Relaxed structures: Cmcm YGe(111) on Pmn21 Te2SO7(010)

4 cells of YGe(111) on 3 of Te2SO7(010), with [3-1-2] along [100]; the film is strained by −1.0% and −4.5% in the plane and +0.7% along its normal. The learned potential PET-MAD placed the film on the substrate, for up to three pairs of terminations. DFT then relaxed up to 6 Å on each side of the interface, with the rest of the substrate held and the rest of the film rigid, and the same atoms of each slab alone.

The interface (40 Ge, 126 O, 18 S, 36 Te and 40 Y atoms), relaxed in r2SCAN+rVV10:
260
Lattice="0 8.8242 0 -13.7936 0 0 0 0 50.4" pbc="T T F"
O -13.474 4.415 6.74
O -8.877 4.415 6.74
O -4.279 4.415 6.74
S -9.466 4.416 8.028
S -4.868 4.416 8.028
S -0.27 4.416 8.028
O -10.331 3.195 8.243
O -5.733 3.195 8.243
O -1.135 3.195 8.243
O -10.328 5.638 8.245
O -5.73 5.638 8.245
O -1.132 5.638 8.245
O -13.063 4.413 9.158
O -8.465 4.413 9.158
O -3.867 4.413 9.158
Te -11.491 2.673 10.011
Te -6.893 2.673 10.011
Te -2.295 2.673 10.011
Te -11.498 6.148 10.019
Te -6.9 6.148 10.019
Te -2.302 6.148 10.019
O -9.819 1.97 10.626
O -5.221 1.97 10.626
O -0.623 1.97 10.626
O -9.829 6.855 10.633
O -5.231 6.855 10.633
O -0.633 6.855 10.633
O -10.977 4.411 10.681
O -6.379 4.411 10.681
O -1.781 4.411 10.681
O -12.108 2.403 11.934
O -7.51 2.403 11.934
O -2.912 2.403 11.934
O -12.116 6.41 11.941
O -7.518 6.41 11.941
O -2.92 6.41 11.941
O -13.28 8.822 11.971
O -8.683 8.822 11.971
O -4.085 8.822 11.971
Te -9.2 1.777 12.541
Te -4.602 1.777 12.541
Te -0.004 1.777 12.541
Te -9.204 7.047 12.546
Te -4.606 7.047 12.546
Te -0.009 7.047 12.546
O -13.658 4.412 13.538
O -9.06 4.412 13.538
O -4.462 4.412 13.538
O -10.772 0 13.667
O -6.175 0 13.667
O -1.577 0 13.667
O -12.692 1.22 14.458
O -8.094 1.22 14.458
O -3.496 1.22 14.458
O -12.692 7.604 14.458
O -8.094 7.604 14.458
O -3.496 7.604 14.458
S -11.856 0 14.663
S -7.258 0 14.663
S -2.66 0 14.663
S -9.557 4.412 14.909
S -4.959 4.412 14.909
S -0.361 4.412 14.909
O -10.393 3.192 15.114
O -5.795 3.192 15.114
O -1.197 3.192 15.114
O -10.393 5.632 15.114
O -5.795 5.632 15.114
O -1.197 5.632 15.114
O -13.071 4.412 15.905
O -8.473 4.412 15.905
O -3.876 4.412 15.905
O -11.359 0 16.034
O -6.761 0 16.034
O -2.163 0 16.034
Te -11.512 2.643 17.012
Te -6.914 2.643 17.012
Te -2.316 2.643 17.012
Te -11.512 6.181 17.012
Te -6.914 6.181 17.012
Te -2.316 6.181 17.012
O -9.792 2.091 17.597
O -5.194 2.091 17.597
O -0.596 2.091 17.597
O -11.077 4.412 17.621
O -6.479 4.412 17.621
O -1.881 4.412 17.621
O -9.792 6.733 17.597
O -5.194 6.733 17.597
O -0.596 6.733 17.597
O -13.376 0 18.882
O -8.778 0 18.882
O -4.18 0 18.882
O -12.091 2.321 18.906
O -7.493 2.321 18.906
O -2.895 2.321 18.906
O -12.091 6.503 18.906
O -7.493 6.503 18.906
O -2.895 6.503 18.906
Te -9.213 1.769 19.491
Te -4.615 1.769 19.491
Te -0.017 1.769 19.491
Te -9.213 7.055 19.491
Te -4.615 7.055 19.491
Te -0.017 7.055 19.491
O -13.658 4.412 20.469
O -9.06 4.412 20.469
O -4.462 4.412 20.469
O -10.772 0 20.598
O -6.175 0 20.598
O -1.577 0 20.598
O -12.692 1.22 21.389
O -8.094 1.22 21.389
O -3.496 1.22 21.389
O -12.692 7.604 21.389
O -8.094 7.604 21.389
O -3.496 7.604 21.389
S -11.856 0 21.594
S -7.258 0 21.594
S -2.66 0 21.594
S -9.557 4.412 21.839
S -4.959 4.412 21.839
S -0.361 4.412 21.839
O -10.393 3.192 22.044
O -5.795 3.192 22.044
O -1.197 3.192 22.044
O -10.393 5.632 22.044
O -5.795 5.632 22.044
O -1.197 5.632 22.044
O -13.071 4.412 22.835
O -8.473 4.412 22.835
O -3.876 4.412 22.835
O -11.366 0.011 22.971
O -6.745 0.016 22.956
O -2.161 8.805 22.967
Te -6.923 2.538 23.903
Te -2.027 2.523 23.944
Te -11.542 2.636 24.005
Te -7.043 6.043 24.05
Te -2.41 6.066 23.953
Te -11.53 6.188 23.974
O -0.348 2.049 24.377
O -5.159 1.955 24.467
O -9.754 2.067 24.473
O -6.363 4.271 24.499
O -11.021 4.43 24.565
O -1.765 4.399 24.562
O -5.26 6.58 24.604
O -0.764 6.886 24.637
O -9.911 7.047 24.561
O -7.399 8.023 25.47
O -7.439 2.131 25.79
O -8.011 5.616 25.79
O -2.885 2.309 25.927
O -12.196 6.304 25.864
O -3.069 6.26 25.915
O -4.24 8.734 25.879
O -11.763 2.21 26.004
O -13.182 8.765 26.015
Te -8.911 7.298 26.232
Te -4.604 1.748 26.288
Te -9.292 1.778 26.372
Te -4.742 6.978 26.416
Te -0.063 7.056 26.425
Te -13.369 1.659 26.995
O -1.631 8.667 27.367
O -6.274 0.204 28.078
O -3.531 7.416 28.291
S -2.58 8.553 28.501
O -10.689 0.3 28.684
O -3.293 0.987 28.652
O -12.633 7.62 28.67
S -6.718 0.5 29.418
S -11.689 8.411 29.426
O -6.979 1.954 29.637
O -1.799 8.161 29.71
O -7.899 8.485 29.742
O -5.631 0.209 30.441
O -12.471 0.498 30.397
O -11.014 7.441 30.429
Y -8.956 7.423 31.44
Y -5.625 2.603 31.463
Ge -6.733 5.387 31.643
Y -12.402 2.582 31.677
Ge -13.639 5.282 31.694
Y -2.016 7.238 31.689
Ge -3.217 1.078 31.914
Ge -9.989 1.2 31.919
Y -12.37 7.991 32.347
Y -5.541 8.006 32.434
Ge -4.367 5.322 32.483
Y -2.081 3.59 32.57
Y -8.929 3.694 32.587
Ge -11.288 5.276 32.591
Ge -0.898 0.979 32.769
Ge -7.766 1.044 32.864
Ge -11.466 3.613 34.529
Ge -4.554 3.624 34.502
Ge -8.031 8.014 34.546
Ge -1.128 8.016 34.569
Y -13.651 5.463 34.703
Y -6.733 5.467 34.699
Y -3.3 1.046 34.805
Y -10.204 1.058 34.784
Y -3.382 6.342 35.327
Y -10.289 6.352 35.305
Y -13.701 1.944 35.379
Y -6.788 1.965 35.396
Ge -12.465 8.199 35.447
Ge -9.001 3.832 35.496
Ge -2.115 3.816 35.492
Ge -5.569 8.203 35.482
Ge -9.278 1.998 37.382
Ge -2.381 1.998 37.382
Ge -12.727 6.41 37.382
Ge -5.83 6.41 37.382
Y -11.473 3.849 37.54
Y -4.576 3.849 37.54
Y -8.025 8.261 37.54
Y -1.128 8.261 37.54
Y -11.545 0.346 38.159
Y -4.648 0.346 38.159
Y -8.096 4.758 38.159
Y -1.199 4.758 38.159
Ge -13.741 2.194 38.317
Ge -6.844 2.194 38.317
Ge -10.292 6.606 38.317
Ge -3.396 6.606 38.317
Ge -7.104 0.406 40.202
Ge -0.207 0.406 40.202
Ge -10.553 4.818 40.202
Ge -3.656 4.818 40.202
Y -9.286 2.261 40.356
Y -2.389 2.261 40.356
Y -12.734 6.673 40.356
Y -5.837 6.673 40.356
Y -12.813 3.158 40.967
Y -5.916 3.158 40.967
Y -9.364 7.571 40.967
Y -2.467 7.571 40.967
Ge -11.552 0.594 41.108
Ge -4.655 0.594 41.108
Ge -8.103 5.006 41.108
Ge -1.207 5.006 41.108
Y -7.156 0.642 43.142
Y -0.259 0.642 43.142
Ge -8.333 3.251 43.128
Ge -1.436 3.251 43.128
Y -10.605 5.054 43.142
Y -3.708 5.054 43.142
Ge -11.781 7.663 43.128
Ge -4.885 7.663 43.128
Y -10.632 1.473 43.748
Y -3.735 1.473 43.748
Y -7.184 5.885 43.748
Y -0.287 5.885 43.748
Ge -12.818 3.256 43.989
Ge -5.921 3.256 43.989
Ge -9.37 7.668 43.989
Ge -2.473 7.668 43.989

The strained slab of Cmcm YGe(111) alone (40 Ge and 40 Y atoms), relaxed in r2SCAN+rVV10:
80
Lattice="0 8.8242 0 -13.7936 0 0 0 0 25.6" pbc="T T F"
Ge -10.188 1.726 6.626
Ge -3.291 1.726 6.626
Ge -13.636 6.138 6.626
Ge -6.739 6.138 6.626
Y -12.423 3.497 6.904
Y -5.526 3.497 6.904
Y -8.975 7.909 6.904
Y -2.078 7.909 6.904
Ge -7.807 1.705 7.49
Ge -0.91 1.705 7.489
Y -8.99 4.324 7.524
Y -2.093 4.324 7.524
Ge -11.255 6.117 7.49
Ge -4.359 6.117 7.49
Y -12.439 8.736 7.524
Y -5.542 8.736 7.524
Ge -11.52 4.347 9.55
Ge -4.623 4.347 9.55
Ge -8.071 8.759 9.55
Ge -1.175 8.759 9.55
Y -10.236 1.801 9.654
Y -3.339 1.801 9.654
Y -13.684 6.213 9.654
Y -6.787 6.213 9.654
Y -13.779 2.69 10.28
Y -6.883 2.69 10.28
Y -10.331 7.103 10.28
Y -3.434 7.103 10.28
Ge -12.497 0.15 10.442
Ge -5.6 0.15 10.442
Ge -9.049 4.562 10.442
Ge -2.152 4.562 10.442
Ge -9.312 2.757 12.333
Ge -2.415 2.757 12.333
Ge -12.761 7.169 12.333
Ge -5.864 7.169 12.333
Y -8.059 0.195 12.491
Y -1.162 0.195 12.491
Y -11.507 4.607 12.491
Y -4.61 4.607 12.491
Y -11.579 1.104 13.11
Y -4.682 1.104 13.11
Y -8.13 5.516 13.11
Y -1.233 5.516 13.11
Ge -13.775 2.952 13.268
Ge -6.878 2.952 13.268
Ge -10.326 7.364 13.268
Ge -3.429 7.364 13.268
Ge -7.138 1.164 15.153
Ge -0.241 1.164 15.153
Ge -10.586 5.576 15.153
Ge -3.69 5.576 15.153
Y -9.319 3.02 15.307
Y -2.423 3.02 15.307
Y -12.768 7.432 15.307
Y -5.871 7.432 15.307
Y -12.847 3.917 15.918
Y -5.95 3.917 15.918
Y -9.398 8.329 15.918
Y -2.501 8.329 15.918
Ge -11.585 1.353 16.059
Ge -4.689 1.353 16.059
Ge -8.137 5.765 16.059
Ge -1.24 5.765 16.059
Y -7.19 1.401 18.093
Y -0.293 1.401 18.093
Ge -8.367 4.01 18.079
Ge -1.47 4.01 18.079
Y -10.638 5.813 18.093
Y -3.742 5.813 18.093
Ge -11.815 8.422 18.079
Ge -4.918 8.422 18.079
Y -10.666 2.232 18.699
Y -3.769 2.232 18.699
Y -7.217 6.644 18.699
Y -0.32 6.644 18.699
Ge -12.852 4.014 18.94
Ge -5.955 4.014 18.94
Ge -9.403 8.427 18.94
Ge -2.507 8.427 18.94
